Relaxed structures: P63/mmc SrCuAs(0001) on R-3m LaCuO2(01-12)

6 cells of SrCuAs(0001) on 4 of LaCuO2(01-12), with [01-10] along [2-1-10]; the film is strained by +4.3% and −4.9% in the plane and +0.9% along its normal. The learned potential PET-MAD placed the film on the substrate, for up to three pairs of terminations. DFT then relaxed up to 6 Å on each side of the interface, with the rest of the substrate held and the rest of the film rigid, and the same atoms of each slab alone.

The strained slab of P63/mmc SrCuAs(0001) alone (36 As, 36 Cu and 36 Sr atoms), relaxed in r2SCAN+rVV10:
108
Lattice="7.6638 0 0 0 12.1079 0 0 0 38.4" pbc="T T F"
Sr 1.349 1.759 6.741
Sr 1.349 5.795 6.741
Sr 1.349 9.831 6.741
Cu 6.251 1.756 8.395
Cu 6.251 5.792 8.395
Cu 6.251 9.828 8.395
As 3.836 1.758 8.515
As 7.625 3.775 8.451
As 3.836 5.794 8.515
As 7.625 7.811 8.451
As 3.836 9.83 8.515
As 7.625 11.847 8.451
Cu 2.603 3.776 8.589
Cu 2.603 7.812 8.589
Cu 2.603 11.848 8.589
Sr 5.116 3.776 10.604
Sr 5.116 7.812 10.604
Sr 5.116 11.848 10.604
Sr 1.256 1.758 10.654
Sr 1.256 5.794 10.654
Sr 1.256 9.83 10.654
Cu 3.849 1.757 12.759
As 6.367 1.759 12.758
Cu 0.017 3.775 12.759
As 2.535 3.776 12.758
Cu 3.849 5.793 12.759
As 6.367 5.795 12.758
Cu 0.017 7.811 12.759
As 2.535 7.812 12.758
Cu 3.849 9.829 12.759
As 6.367 9.83 12.758
Cu 0.017 11.847 12.759
As 2.535 11.848 12.758
Sr 1.274 1.757 14.904
Sr 5.106 3.775 14.904
Sr 1.274 5.793 14.904
Sr 5.106 7.811 14.904
Sr 1.274 9.829 14.904
Sr 5.106 11.847 14.904
Cu 6.362 1.759 17.05
Cu 2.531 3.777 17.05
Cu 6.362 5.795 17.05
Cu 2.531 7.813 17.05
Cu 6.362 9.831 17.05
Cu 2.531 11.849 17.05
As 3.847 1.758 17.05
As 0.015 3.776 17.05
As 3.847 5.794 17.05
As 0.015 7.812 17.05
As 3.847 9.83 17.05
As 0.015 11.848 17.05
Sr 1.276 1.759 19.197
Sr 5.108 3.777 19.197
Sr 1.276 5.795 19.197
Sr 5.108 7.813 19.197
Sr 1.276 9.831 19.197
Sr 5.108 11.849 19.197
Cu 3.849 1.757 21.345
As 6.367 1.759 21.343
Cu 0.017 3.775 21.345
As 2.535 3.776 21.343
Cu 3.849 5.793 21.345
As 6.367 5.795 21.343
Cu 0.017 7.811 21.345
As 2.535 7.812 21.343
Cu 3.849 9.829 21.345
As 6.367 9.83 21.343
Cu 0.017 11.847 21.345
As 2.535 11.848 21.343
Sr 1.274 1.757 23.49
Sr 5.106 3.775 23.49
Sr 1.274 5.793 23.49
Sr 5.106 7.811 23.49
Sr 1.274 9.829 23.49
Sr 5.106 11.847 23.49
As 3.847 1.758 25.636
Cu 6.362 1.759 25.636
As 0.015 3.776 25.636
Cu 2.531 3.777 25.636
As 3.847 5.794 25.636
Cu 6.362 5.795 25.636
As 0.015 7.812 25.636
Cu 2.531 7.813 25.636
As 3.847 9.83 25.636
Cu 6.362 9.831 25.636
As 0.015 11.848 25.636
Cu 2.531 11.849 25.636
Sr 5.123 3.776 27.744
Sr 5.123 7.812 27.744
Sr 5.123 11.848 27.744
Sr 1.264 1.759 27.792
Sr 1.264 5.795 27.792
Sr 1.264 9.831 27.792
Cu 3.779 1.757 29.8
Cu 3.779 5.793 29.8
Cu 3.779 9.829 29.8
As 6.415 1.758 29.944
As 2.544 3.776 29.88
As 6.415 5.794 29.944
As 2.544 7.812 29.88
As 6.415 9.83 29.944
As 2.544 11.848 29.88
Cu 0.127 3.774 29.996
Cu 0.127 7.81 29.996
Cu 0.127 11.846 29.996
Sr 5.021 3.778 31.659
Sr 5.021 7.814 31.659
Sr 5.021 11.85 31.659
